Relaxed structures: Im-3m W(100) on Fm-3m HfN(100)

1 cell of W(100) on 1 of HfN(100), with [010] along [011]; the film is strained by +1.1% and +1.1% in the plane and −0.7% along its normal. The learned potential PET-MAD placed the film on the substrate, for up to three pairs of terminations. DFT then relaxed up to 6 Å on each side of the interface, with the rest of the substrate held and the rest of the film rigid, and the same atoms of each slab alone.

The interface (6 Hf, 6 N and 8 W atoms), relaxed in r2SCAN+rVV10:
20
Lattice="3.192 0 0 0 3.192 0 0 0 38.4" pbc="T T F"
N 0.007 0 7.096
Hf 1.601 1.596 7.298
N 1.6 1.595 9.435
Hf 0.002 3.191 9.457
N 0 0 11.709
Hf 1.596 1.596 11.709
Hf 0 0.001 13.944
N 1.596 1.597 13.959
Hf 1.597 1.597 16.204
N 0.001 0.002 16.259
N 1.597 1.598 18.368
Hf 0.001 0.002 18.636
W 1.598 1.599 20.533
W 0.002 0.003 22.002
W 1.598 1.599 23.617
W 0.002 0.004 25.154
W 1.598 1.6 26.747
W 0.003 0.004 28.274
W 1.601 1.6 29.92
W 0.009 0.003 31.288

The slab of Fm-3m HfN(100) alone (6 Hf and 6 N atoms), relaxed in r2SCAN+rVV10:
12
Lattice="3.192 0 0 0 3.192 0 0 0 25.6" pbc="T T F"
N 0.007 0 7.066
Hf 1.601 1.596 7.268
N 1.6 1.595 9.406
Hf 0.002 3.191 9.427
N 0 0 11.679
Hf 1.596 1.596 11.679
N 1.596 1.596 13.861
Hf 0 0 13.973
Hf 1.596 1.596 16.107
N 0 0 16.214
Hf 3.191 0 18.299
N 1.595 1.596 18.482

The strained slab of Im-3m W(100) alone (8 W atoms), relaxed in r2SCAN+rVV10:
8
Lattice="3.192 0 0 0 3.192 0 0 0 24" pbc="T T F"
W 1.604 1.605 6.69
W 0.008 0.01 8.06
W 1.604 1.605 9.665
W 0.007 0.01 11.21
W 1.603 1.606 12.796
W 0.007 0.01 14.323
W 1.605 1.606 15.97
W 0.013 0.01 17.337
